Relaxed point defects in HgMo2Te4 (P-3m1)

Each is one defect in a periodic cell, named by the atoms that it adds and removes. Nearby atoms may have rearranged, and its site needn't be the most stable one. Unless it was free, the lattice is the bulk crystal's, which may come from another functional.

Te in place of one Mo atom (Hg18Mo35Te73, charge +1, atomic moments summing to 0.9 μB), loosely relaxed in r2SCAN+rVV10:
126
Lattice="10.6049 0 0 5.3024 9.1841 0 0 0 33.7405" pbc="T T T"
Hg 3.546 2.072 1.31
Hg 7.135 2.119 1.32
Hg 7.069 8.102 1.321
Hg 10.586 8.173 1.292
Hg 14.213 8.196 1.307
Hg 10.621 2.082 1.383
Hg 5.232 5.088 1.359
Hg 12.347 5.117 1.367
Hg 8.869 5.158 1.381
Te 1.988 0.946 4.284
Te 5.289 0.996 4.352
Te 8.597 1.015 4.351
Te 10.574 4.252 4.391
Te 8.831 7.156 4.449
Te 12.361 7.209 4.376
Te 3.46 4.068 4.468
Te 7.026 4.093 4.467
Te 5.273 7.148 4.461
Mo 3.657 1.964 6.249
Mo 5.248 5.09 6.248
Mo 12.32 5.246 6.204
Mo 10.626 8.188 6.249
Te 10.635 1.337 6.303
Mo 6.881 2.025 6.256
Mo 8.767 5.173 6.269
Mo 14.058 8.137 6.265
Mo 7.074 8.175 6.263
Te 3.437 4.067 7.995
Te 7.018 4.091 8.045
Te 10.535 4.148 7.957
Te 5.27 7.132 8.057
Te 12.343 7.142 8.102
Te 8.826 7.16 8.062
Te 2.015 0.941 8.236
Te 5.296 0.985 8.153
Te 8.578 0.966 8.209
Te 3.537 2.034 11.531
Te 7.068 2.033 11.531
Te 10.603 2.029 11.519
Te 5.297 5.091 11.519
Te 8.842 5.089 11.51
Te 12.363 5.089 11.514
Te 7.068 8.146 11.53
Te 14.141 8.148 11.528
Te 10.604 8.152 11.527
Mo 1.771 1.012 13.314
Mo 5.308 1.012 13.317
Mo 8.843 1.011 13.316
Mo 3.534 4.079 13.314
Mo 7.074 4.08 13.312
Mo 10.607 4.073 13.314
Mo 5.305 7.132 13.318
Mo 8.844 7.129 13.314
Mo 12.374 7.131 13.315
Te 3.533 2.03 15.113
Te 7.071 2.032 15.113
Te 10.605 2.026 15.114
Te 5.3 5.089 15.116
Te 8.837 5.089 15.115
Te 12.367 5.089 15.116
Te 10.605 8.15 15.115
Te 7.071 8.151 15.113
Te 14.136 8.15 15.116
Te 1.771 1.018 18.63
Te 5.306 1.018 18.63
Te 8.841 1.018 18.63
Te 3.539 4.08 18.63
Te 7.074 4.08 18.63
Te 10.609 4.08 18.63
Te 5.306 7.141 18.63
Te 8.841 7.141 18.63
Te 12.376 7.141 18.63
Mo 3.534 2.034 20.425
Mo 7.069 2.034 20.425
Mo 10.604 2.035 20.426
Mo 5.302 5.096 20.425
Mo 8.837 5.096 20.426
Mo 12.371 5.096 20.425
Mo 7.069 8.157 20.425
Mo 10.604 8.157 20.425
Mo 14.139 8.157 20.425
Te 1.771 1.018 22.222
Te 5.306 1.018 22.222
Te 8.841 1.018 22.222
Te 3.539 4.08 22.222
Te 7.074 4.08 22.222
Te 10.609 4.08 22.222
Te 5.306 7.141 22.222
Te 8.841 7.141 22.222
Te 12.376 7.141 22.222
Te 3.553 2.049 25.69
Te 7.088 2.048 25.69
Te 10.622 2.048 25.69
Te 5.319 5.11 25.69
Te 8.855 5.11 25.69
Te 12.39 5.11 25.69
Te 7.087 8.171 25.69
Te 10.622 8.172 25.69
Te 14.157 8.172 25.69
Mo 1.791 1.033 27.489
Mo 5.326 1.034 27.489
Mo 8.86 1.033 27.49
Mo 3.557 4.093 27.489
Mo 7.092 4.093 27.487
Mo 10.627 4.094 27.487
Mo 5.324 7.155 27.488
Mo 8.861 7.156 27.488
Mo 12.395 7.156 27.488
Te 3.554 2.048 29.285
Te 7.088 2.05 29.285
Te 10.624 2.05 29.283
Te 5.32 5.108 29.282
Te 8.855 5.109 29.281
Te 12.39 5.11 29.282
Te 7.087 8.17 29.281
Te 10.624 8.173 29.283
Te 14.159 8.171 29.284
Hg 1.772 0.989 32.413
Hg 5.34 1.021 32.427
Hg 8.862 1.01 32.401
Hg 3.525 4.068 32.399
Hg 7.115 4.111 32.436
Hg 10.63 4.074 32.422
Hg 5.322 7.092 32.396
Hg 8.84 7.121 32.384
Hg 12.391 7.124 32.416

Te in place of one Mo atom (Hg18Mo35Te73, charge -1, atomic moments summing to 0.8 μB), relaxed in r2SCAN+rVV10:
126
Lattice="10.6049 0 0 5.3024 9.1841 0 0 0 33.7405" pbc="T T T"
Hg 3.553 2.072 1.314
Hg 7.075 2.084 1.332
Hg 7.084 8.144 1.347
Hg 10.623 8.19 1.33
Hg 14.158 8.162 1.344
Hg 10.612 2.056 1.369
Hg 5.289 5.103 1.385
Hg 8.895 5.124 1.43
Hg 12.346 5.093 1.391
Te 1.996 0.944 4.266
Te 8.611 0.959 4.286
Te 5.31 0.99 4.379
Te 12.353 7.154 4.399
Te 3.483 4.069 4.488
Te 7.051 4.093 4.485
Te 10.576 4.156 4.463
Te 8.845 7.149 4.466
Te 5.291 7.161 4.473
Mo 3.648 1.972 6.249
Mo 12.339 5.213 6.25
Mo 14.051 8.133 6.248
Te 10.632 1.394 6.265
Mo 6.922 2.016 6.251
Mo 5.257 5.107 6.25
Mo 8.821 5.158 6.255
Mo 7.106 8.191 6.254
Mo 10.632 8.176 6.255
Te 3.48 4.068 8.012
Te 7.047 4.091 8.021
Te 10.58 4.152 8.033
Te 8.843 7.145 8.049
Te 5.286 7.158 8.03
Te 5.307 0.99 8.125
Te 12.357 7.148 8.103
Te 2.006 0.943 8.222
Te 8.597 0.95 8.205
Te 3.54 2.043 11.52
Te 7.071 2.043 11.519
Te 10.606 2.038 11.506
Te 5.303 5.102 11.504
Te 8.837 5.099 11.501
Te 12.373 5.099 11.503
Te 7.069 8.153 11.515
Te 10.607 8.159 11.512
Te 14.144 8.157 11.514
Mo 1.773 1.02 13.308
Mo 5.309 1.02 13.313
Mo 8.844 1.021 13.311
Mo 3.54 4.088 13.313
Mo 7.074 4.089 13.313
Mo 10.609 4.085 13.304
Mo 5.307 7.14 13.315
Mo 8.844 7.14 13.311
Mo 12.378 7.142 13.311
Te 3.535 2.039 15.103
Te 7.072 2.039 15.104
Te 10.607 2.039 15.101
Te 5.302 5.099 15.11
Te 8.841 5.098 15.104
Te 12.37 5.098 15.103
Te 7.073 8.16 15.104
Te 10.606 8.159 15.104
Te 14.139 8.16 15.105
Te 1.768 1.022 18.624
Te 5.303 1.022 18.624
Te 8.838 1.022 18.624
Te 3.535 4.083 18.624
Te 7.07 4.083 18.624
Te 10.605 4.083 18.624
Te 5.303 7.145 18.624
Te 8.838 7.145 18.624
Te 12.373 7.145 18.624
Mo 3.531 2.038 20.422
Mo 7.066 2.038 20.422
Mo 10.601 2.039 20.423
Mo 5.299 5.1 20.422
Mo 8.834 5.1 20.423
Mo 12.368 5.1 20.422
Mo 7.066 8.161 20.422
Mo 10.601 8.161 20.422
Mo 14.136 8.161 20.422
Te 1.768 1.022 22.22
Te 5.303 1.022 22.22
Te 8.838 1.022 22.219
Te 3.535 4.084 22.219
Te 7.07 4.083 22.219
Te 10.605 4.084 22.22
Te 5.303 7.145 22.219
Te 8.838 7.145 22.219
Te 12.373 7.145 22.219
Te 3.543 2.046 25.69
Te 7.077 2.046 25.69
Te 10.613 2.046 25.69
Te 5.31 5.107 25.69
Te 8.845 5.107 25.69
Te 12.38 5.107 25.69
Te 7.078 8.168 25.69
Te 10.613 8.168 25.69
Te 14.148 8.168 25.69
Mo 1.78 1.029 27.485
Mo 5.315 1.029 27.485
Mo 8.849 1.029 27.485
Mo 3.547 4.091 27.485
Mo 7.082 4.091 27.484
Mo 10.617 4.091 27.485
Mo 5.314 7.152 27.485
Mo 8.85 7.152 27.485
Mo 12.385 7.152 27.484
Te 3.542 2.045 29.285
Te 7.077 2.046 29.286
Te 10.612 2.045 29.285
Te 5.31 5.106 29.286
Te 8.844 5.106 29.286
Te 12.379 5.106 29.285
Te 7.077 8.167 29.286
Te 10.612 8.167 29.285
Te 14.147 8.168 29.286
Hg 1.765 0.995 32.413
Hg 5.31 1.011 32.387
Hg 8.844 1.008 32.412
Hg 3.526 4.077 32.431
Hg 7.076 4.089 32.449
Hg 10.604 4.067 32.42
Hg 5.299 7.115 32.415
Hg 8.84 7.109 32.44
Hg 12.376 7.114 32.424

Hg in place of one Te atom (Hg39Mo76Te151, charge -2), relaxed in r2SCAN+rVV10:
266
Lattice="-14.1399 -6.1227 0 -1.7675 -15.3068 0 0 0 33.7405" pbc="T T T"
Hg -3.424 -10.231 1.245
Hg -12.353 -19.419 1.264
Hg -14.12 -16.364 1.263
Hg -10.576 -16.345 1.318
Hg -7.038 -16.341 1.316
Hg -12.34 -13.283 1.314
Hg -8.8 -13.274 1.311
Hg -5.251 -13.288 1.275
Hg -1.73 -13.283 1.251
Hg -14.1 -10.21 1.323
Hg -10.565 -10.204 1.316
Hg -7.013 -10.215 1.315
Hg -8.792 -7.154 1.312
Hg -5.246 -7.161 1.313
Hg -12.331 -7.129 1.26
Hg -1.719 -7.147 1.318
Hg -7.04 -4.104 1.314
Hg -3.497 -4.086 1.313
Hg -1.733 -1.018 1.285
Te -14.14 -20.416 4.423
Te -12.375 -17.356 4.424
Te -8.84 -17.355 4.427
Te -14.14 -14.294 4.427
Te -10.606 -14.293 4.429
Te -7.07 -14.292 4.426
Te -3.534 -14.289 4.424
Te -12.373 -11.231 4.427
Te -8.837 -11.232 4.427
Te -5.3 -11.232 4.425
Te -1.767 -11.234 4.423
Te -14.143 -8.169 4.423
Te -10.606 -8.168 4.425
Te -7.07 -8.17 4.426
Te -3.534 -8.173 4.427
Te -8.838 -5.108 4.425
Te -5.302 -5.11 4.425
Te -1.769 -5.11 4.426
Te -3.537 -2.046 4.426
Mo -12.373 -19.396 6.227
Mo -14.141 -16.336 6.228
Mo -10.608 -16.335 6.229
Mo -7.07 -16.333 6.229
Mo -12.374 -13.273 6.231
Mo -8.837 -13.273 6.231
Mo -5.303 -13.272 6.228
Mo -1.766 -13.273 6.228
Mo -14.141 -10.21 6.227
Mo -10.605 -10.21 6.229
Mo -7.067 -10.212 6.228
Mo -3.533 -10.214 6.229
Mo -5.301 -7.15 6.229
Mo -1.768 -7.152 6.229
Mo -12.375 -7.15 6.227
Mo -8.838 -7.149 6.228
Mo -7.07 -4.091 6.229
Mo -3.535 -4.088 6.228
Mo -1.768 -1.025 6.227
Te -14.139 -20.417 8.026
Te -12.375 -17.356 8.027
Te -8.84 -17.355 8.026
Te -14.141 -14.294 8.029
Te -10.606 -14.293 8.029
Te -7.07 -14.293 8.028
Te -3.536 -14.291 8.026
Te -12.374 -11.23 8.027
Te -8.837 -11.23 8.027
Te -5.302 -11.231 8.028
Te -1.767 -11.233 8.027
Te -14.143 -8.17 8.025
Te -10.607 -8.168 8.026
Te -7.071 -8.17 8.026
Te -3.536 -8.172 8.027
Te -8.839 -5.11 8.026
Te -5.303 -5.109 8.027
Te -1.769 -5.109 8.026
Te -3.536 -2.047 8.027
Te -12.371 -19.387 11.524
Te -14.138 -16.326 11.522
Te -10.603 -16.327 11.521
Te -7.068 -16.326 11.522
Te -12.37 -13.265 11.521
Te -8.835 -13.264 11.521
Te -5.3 -13.266 11.523
Te -1.766 -13.264 11.525
Te -14.137 -10.203 11.523
Te -10.604 -10.203 11.523
Te -7.068 -10.203 11.523
Te -3.534 -10.204 11.523
Te -12.37 -7.141 11.525
Te -8.836 -7.142 11.523
Te -5.301 -7.142 11.518
Te -1.766 -7.142 11.522
Te -7.069 -4.081 11.522
Te -3.533 -4.082 11.522
Te -1.765 -1.021 11.525
Mo -14.138 -20.407 13.325
Mo -12.371 -17.346 13.323
Mo -8.836 -17.347 13.322
Mo -14.138 -14.285 13.322
Mo -10.603 -14.285 13.321
Mo -7.069 -14.285 13.322
Mo -3.534 -14.286 13.325
Mo -12.37 -11.224 13.323
Mo -8.837 -11.224 13.322
Mo -5.301 -11.225 13.323
Mo -1.766 -11.223 13.323
Mo -14.138 -8.162 13.325
Mo -10.603 -8.163 13.324
Mo -7.068 -8.162 13.322
Mo -3.534 -8.162 13.321
Mo -8.837 -5.101 13.323
Mo -5.302 -5.103 13.321
Mo -1.765 -5.101 13.323
Mo -3.534 -2.04 13.323
Te -12.371 -19.386 15.126
Te -14.138 -16.325 15.125
Te -10.603 -16.326 15.123
Te -7.069 -16.326 15.124
Te -12.37 -13.266 15.123
Te -8.836 -13.265 15.123
Te -5.302 -13.266 15.125
Te -1.767 -13.263 15.126
Te -14.137 -10.205 15.125
Te -10.603 -10.205 15.125
Te -7.069 -10.203 15.124
Te -3.533 -10.203 15.124
Te -12.37 -7.142 15.126
Te -8.835 -7.142 15.124
Te -5.3 -7.142 15.124
Te -1.766 -7.143 15.123
Te -7.068 -4.081 15.124
Te -3.535 -4.081 15.123
Te -1.767 -1.021 15.126
Te -14.142 -20.412 18.625
Te -12.375 -17.352 18.624
Te -8.841 -17.35 18.623
Te -14.143 -14.288 18.623
Te -10.607 -14.289 18.622
Te -7.071 -14.287 18.624
Te -3.538 -14.288 18.625
Te -12.376 -11.228 18.623
Te -8.839 -11.228 18.624
Te -5.304 -11.226 18.625
Te -1.772 -11.228 18.624
Te -14.144 -8.165 18.626
Te -10.608 -8.167 18.625
Te -7.073 -8.166 18.625
Te -3.539 -8.165 18.624
Te -8.84 -5.107 18.624
Te -5.305 -5.104 18.626
Te -1.771 -5.104 18.623
Te -3.538 -2.042 18.624
Mo -12.374 -19.393 20.423
Mo -14.143 -16.33 20.422
Mo -10.607 -16.329 20.421
Mo -7.072 -16.33 20.421
Mo -12.374 -13.269 20.421
Mo -8.84 -13.268 20.421
Mo -5.304 -13.267 20.424
Mo -1.77 -13.268 20.423
Mo -14.143 -10.208 20.422
Mo -10.608 -10.208 20.422
Mo -7.072 -10.206 20.422
Mo -3.537 -10.205 20.424
Mo -12.374 -7.146 20.424
Mo -8.84 -7.147 20.423
Mo -5.305 -7.146 20.423
Mo -1.772 -7.145 20.421
Mo -7.074 -4.084 20.422
Mo -3.537 -4.082 20.423
Mo -1.772 -1.022 20.424
Te -14.144 -20.411 22.229
Te -12.374 -17.35 22.224
Te -8.84 -17.349 22.224
Te -14.143 -14.288 22.224
Te -10.607 -14.288 22.225
Te -7.073 -14.288 22.226
Te -3.537 -14.288 22.229
Te -12.376 -11.229 22.225
Te -8.84 -11.228 22.225
Te -5.305 -11.226 22.226
Te -1.77 -11.229 22.228
Te -14.144 -8.167 22.224
Te -10.608 -8.168 22.226
Te -7.073 -8.166 22.228
Te -3.538 -8.164 22.228
Te -8.84 -5.107 22.226
Te -5.305 -5.104 22.226
Te -1.771 -5.105 22.226
Te -3.54 -2.042 22.228
Te -12.363 -19.378 25.698
Te -14.128 -16.325 25.698
Te -10.6 -16.325 25.701
Te -7.056 -16.316 25.703
Te -12.367 -13.273 25.69
Te -8.835 -13.26 25.691
Te -5.306 -13.251 25.694
Te -14.139 -10.211 25.698
Te -10.61 -10.205 25.695
Te -7.073 -10.196 25.694
Te -3.549 -10.192 25.684
Te -12.374 -7.159 25.688
Te -1.766 -7.157 25.7
Te -8.851 -7.13 25.7
Te -5.311 -7.138 25.695
Te -7.066 -4.074 25.697
Te -3.534 -4.084 25.693
Te -1.764 -1.035 25.692
Te -1.765 -13.262 25.807
Mo -14.068 -20.463 27.484
Mo -12.357 -17.338 27.509
Mo -8.826 -17.341 27.494
Mo -14.123 -14.29 27.494
Mo -10.595 -14.278 27.493
Mo -7.071 -14.265 27.494
Mo -3.602 -14.331 27.479
Mo -12.371 -11.242 27.49
Mo -8.842 -11.22 27.491
Mo -5.313 -11.203 27.502
Mo -1.786 -11.131 27.484
Mo -14.136 -8.18 27.503
Mo -10.618 -8.171 27.493
Mo -7.086 -8.155 27.489
Mo -3.551 -8.167 27.492
Mo -8.831 -5.084 27.496
Mo -5.302 -5.096 27.494
Mo -1.772 -5.112 27.49
Mo -3.521 -2.053 27.495
Te -12.38 -19.382 29.302
Te -14.142 -16.336 29.3
Te -10.585 -16.317 29.292
Te -7.055 -16.316 29.281
Te -12.366 -13.275 29.296
Te -8.831 -13.254 29.294
Te -5.29 -13.25 29.296
Te -14.14 -10.226 29.283
Te -10.612 -10.207 29.289
Te -7.084 -10.189 29.288
Te -3.543 -10.205 29.308
Te -1.771 -7.156 29.281
Te -12.382 -7.146 29.306
Te -8.85 -7.135 29.284
Te -5.313 -7.142 29.286
Te -7.064 -4.073 29.295
Te -3.53 -4.086 29.295
Te -1.752 -1.02 29.301
Hg -1.756 -13.256 29.385
Hg -14.249 -20.412 32.234
Hg -1.788 -11.421 32.179
Hg -3.495 -14.305 32.267
Hg -12.357 -17.377 32.366
Hg -8.831 -17.393 32.399
Hg -14.161 -14.345 32.381
Hg -10.606 -14.318 32.392
Hg -7.064 -14.325 32.389
Hg -12.378 -11.26 32.393
Hg -8.847 -11.245 32.393
Hg -5.326 -11.249 32.38
Hg -14.153 -8.226 32.37
Hg -10.616 -8.177 32.38
Hg -7.065 -8.192 32.399
Hg -3.518 -8.217 32.387
Hg -8.86 -5.138 32.376
Hg -5.297 -5.145 32.397
Hg -1.774 -5.144 32.387
Hg -3.538 -2.057 32.386

One Te vacancy (Hg38Mo76Te151, charge -2), relaxed in r2SCAN+rVV10:
265
Lattice="-14.1399 -6.1227 0 -1.7675 -15.3068 0 0 0 33.7405" pbc="T T T"
Hg -12.343 -19.388 1.291
Hg -14.105 -16.337 1.297
Hg -10.569 -16.329 1.309
Hg -7.029 -16.317 1.312
Hg -12.338 -13.269 1.305
Hg -8.794 -13.256 1.308
Hg -5.255 -13.256 1.311
Hg -1.732 -13.262 1.344
Hg -14.101 -10.206 1.323
Hg -10.571 -10.191 1.312
Hg -7.026 -10.196 1.317
Hg -3.484 -10.21 1.293
Hg -1.726 -7.159 1.303
Hg -12.334 -7.129 1.307
Hg -8.805 -7.131 1.305
Hg -5.254 -7.148 1.305
Hg -7.036 -4.084 1.304
Hg -3.494 -4.077 1.312
Hg -1.73 -1.007 1.327
Te -14.138 -8.168 4.449
Te -3.533 -2.047 4.45
Te -14.135 -20.415 4.451
Te -12.37 -17.353 4.451
Te -8.836 -17.354 4.453
Te -14.139 -14.29 4.451
Te -10.604 -14.29 4.452
Te -7.069 -14.29 4.451
Te -3.534 -14.289 4.45
Te -12.371 -11.23 4.453
Te -8.836 -11.23 4.452
Te -5.299 -11.227 4.451
Te -1.766 -11.229 4.452
Te -10.602 -8.169 4.452
Te -7.069 -8.167 4.455
Te -3.533 -8.167 4.454
Te -8.836 -5.108 4.454
Te -5.301 -5.107 4.454
Te -1.767 -5.108 4.451
Mo -12.37 -19.393 6.256
Mo -14.138 -16.332 6.254
Mo -10.604 -16.332 6.254
Mo -7.067 -16.333 6.253
Mo -12.372 -13.271 6.255
Mo -8.836 -13.271 6.254
Mo -5.302 -13.269 6.253
Mo -1.765 -13.272 6.253
Mo -14.14 -10.208 6.254
Mo -10.604 -10.21 6.255
Mo -7.067 -10.21 6.255
Mo -3.533 -10.209 6.256
Mo -12.371 -7.15 6.254
Mo -8.837 -7.149 6.257
Mo -5.3 -7.148 6.257
Mo -1.766 -7.148 6.255
Mo -7.068 -4.088 6.256
Mo -3.534 -4.087 6.255
Mo -1.766 -1.026 6.252
Te -3.535 -14.291 8.049
Te -14.139 -20.415 8.052
Te -12.37 -17.351 8.053
Te -8.835 -17.351 8.052
Te -14.139 -14.291 8.053
Te -10.604 -14.29 8.054
Te -7.068 -14.29 8.051
Te -12.373 -11.229 8.052
Te -8.836 -11.23 8.052
Te -5.299 -11.229 8.054
Te -1.766 -11.231 8.052
Te -14.141 -8.167 8.051
Te -10.606 -8.169 8.054
Te -7.069 -8.168 8.054
Te -3.533 -8.168 8.055
Te -8.837 -5.107 8.055
Te -5.3 -5.106 8.055
Te -1.766 -5.106 8.053
Te -3.533 -2.045 8.052
Te -12.373 -19.386 11.534
Te -14.139 -16.326 11.535
Te -10.605 -16.326 11.534
Te -7.068 -16.326 11.535
Te -12.371 -13.264 11.534
Te -8.835 -13.266 11.534
Te -5.301 -13.267 11.533
Te -1.767 -13.264 11.536
Te -14.137 -10.202 11.534
Te -10.603 -10.204 11.535
Te -7.069 -10.204 11.532
Te -3.534 -10.204 11.533
Te -12.371 -7.141 11.535
Te -8.837 -7.142 11.533
Te -5.301 -7.142 11.528
Te -1.765 -7.142 11.532
Te -7.069 -4.08 11.532
Te -3.533 -4.081 11.532
Te -1.766 -1.021 11.535
Mo -14.139 -20.407 13.335
Mo -12.371 -17.345 13.334
Mo -8.836 -17.346 13.333
Mo -14.138 -14.284 13.333
Mo -10.604 -14.285 13.333
Mo -7.068 -14.285 13.334
Mo -3.534 -14.285 13.335
Mo -12.37 -11.224 13.334
Mo -8.835 -11.223 13.333
Mo -5.301 -11.224 13.332
Mo -1.766 -11.222 13.334
Mo -14.138 -8.162 13.335
Mo -10.604 -8.163 13.333
Mo -7.067 -8.162 13.33
Mo -3.533 -8.161 13.33
Mo -8.836 -5.099 13.332
Mo -5.301 -5.101 13.33
Mo -1.766 -5.101 13.332
Mo -3.534 -2.04 13.333
Te -12.371 -19.386 15.134
Te -14.139 -16.324 15.135
Te -10.603 -16.325 15.133
Te -7.07 -16.327 15.134
Te -12.37 -13.265 15.134
Te -8.836 -13.265 15.133
Te -5.303 -13.265 15.134
Te -1.767 -13.263 15.134
Te -14.139 -10.205 15.134
Te -10.602 -10.204 15.135
Te -7.069 -10.202 15.132
Te -3.535 -10.202 15.132
Te -12.37 -7.142 15.135
Te -8.835 -7.142 15.131
Te -5.3 -7.142 15.13
Te -1.767 -7.142 15.132
Te -7.068 -4.081 15.132
Te -3.535 -4.082 15.132
Te -1.768 -1.021 15.134
Te -14.138 -20.412 18.616
Te -12.372 -17.348 18.619
Te -8.84 -17.349 18.623
Te -14.14 -14.286 18.619
Te -10.606 -14.288 18.624
Te -7.074 -14.289 18.62
Te -3.537 -14.289 18.616
Te -12.373 -11.229 18.618
Te -8.838 -11.231 18.622
Te -5.306 -11.226 18.618
Te -1.771 -11.226 18.618
Te -14.141 -8.17 18.614
Te -10.603 -8.17 18.619
Te -7.072 -8.167 18.622
Te -3.539 -8.163 18.619
Te -8.836 -5.104 18.618
Te -5.307 -5.103 18.621
Te -1.77 -5.105 18.618
Te -3.539 -2.045 18.617
Mo -12.369 -19.391 20.414
Mo -14.14 -16.327 20.415
Mo -10.607 -16.329 20.42
Mo -7.069 -16.33 20.418
Mo -12.373 -13.267 20.419
Mo -8.838 -13.27 20.421
Mo -5.307 -13.268 20.414
Mo -1.768 -13.27 20.414
Mo -14.141 -10.209 20.414
Mo -10.606 -10.212 20.417
Mo -7.072 -10.208 20.419
Mo -3.54 -10.205 20.415
Mo -12.374 -7.151 20.412
Mo -8.838 -7.143 20.418
Mo -5.306 -7.144 20.418
Mo -1.77 -7.146 20.416
Mo -7.073 -4.085 20.42
Mo -3.538 -4.084 20.417
Mo -1.77 -1.027 20.412
Te -14.136 -20.415 22.21
Te -12.374 -17.351 22.219
Te -8.838 -17.349 22.22
Te -14.142 -14.287 22.219
Te -10.606 -14.288 22.223
Te -7.068 -14.288 22.221
Te -3.539 -14.291 22.211
Te -12.375 -11.228 22.221
Te -8.84 -11.229 22.222
Te -5.304 -11.229 22.219
Te -1.769 -11.224 22.21
Te -14.141 -8.169 22.213
Te -10.605 -8.169 22.216
Te -7.072 -8.165 22.22
Te -3.539 -8.163 22.218
Te -8.841 -5.104 22.223
Te -5.305 -5.104 22.221
Te -1.77 -5.105 22.217
Te -3.535 -2.044 22.218
Te -1.761 -13.225 25.513
Te -3.542 -10.168 25.648
Te -12.449 -19.423 25.75
Te -14.143 -16.303 25.665
Te -10.6 -16.332 25.721
Te -7.059 -16.316 25.739
Te -12.358 -13.274 25.719
Te -8.812 -13.267 25.727
Te -14.141 -10.22 25.709
Te -10.603 -10.202 25.732
Te -7.071 -10.198 25.709
Te -12.371 -7.144 25.66
Te -8.856 -7.131 25.73
Te -5.314 -7.125 25.744
Te -1.77 -7.141 25.708
Te -7.091 -4.076 25.737
Te -3.55 -4.068 25.734
Te -1.768 -1.01 25.682
Te -5.215 -13.294 25.753
Mo -14.398 -20.468 27.431
Mo -3.263 -14.313 27.443
Mo -1.795 -11.264 27.355
Mo -12.411 -17.321 27.488
Mo -8.837 -17.344 27.532
Mo -14.148 -14.29 27.498
Mo -10.588 -14.287 27.521
Mo -7.04 -14.281 27.521
Mo -12.372 -11.238 27.515
Mo -8.824 -11.223 27.522
Mo -5.264 -11.183 27.481
Mo -14.13 -8.15 27.472
Mo -7.092 -8.167 27.524
Mo -3.521 -8.177 27.503
Mo -10.642 -8.135 27.514
Mo -8.865 -5.106 27.523
Mo -5.315 -5.079 27.539
Mo -1.778 -5.102 27.513
Mo -3.506 -2.014 27.522
Te -12.572 -19.412 29.22
Te -5.104 -13.274 29.22
Te -14.233 -16.414 29.251
Te -10.637 -16.34 29.307
Te -7.048 -16.311 29.321
Te -12.378 -13.288 29.309
Te -8.804 -13.263 29.321
Te -3.462 -10.288 29.271
Te -14.141 -10.185 29.287
Te -10.616 -10.191 29.304
Te -7.038 -10.219 29.306
Te -5.297 -7.161 29.306
Te -1.766 -7.154 29.305
Te -12.464 -7.088 29.32
Te -8.87 -7.135 29.321
Te -7.111 -4.077 29.334
Te -3.523 -4.057 29.319
Te -1.672 -0.957 29.312
Hg -14.261 -20.382 32.363
Hg -12.41 -17.369 32.352
Hg -8.863 -17.352 32.408
Hg -14.185 -14.36 32.373
Hg -10.63 -14.305 32.399
Hg -7.053 -14.277 32.393
Hg -3.515 -14.269 32.391
Hg -12.42 -11.253 32.399
Hg -1.8 -11.331 32.352
Hg -8.877 -11.226 32.407
Hg -5.34 -11.239 32.379
Hg -14.185 -8.194 32.414
Hg -10.678 -8.156 32.401
Hg -7.116 -8.177 32.404
Hg -3.563 -8.222 32.382
Hg -8.929 -5.1 32.373
Hg -5.339 -5.119 32.403
Hg -1.799 -5.139 32.406
Hg -3.538 -2.033 32.409
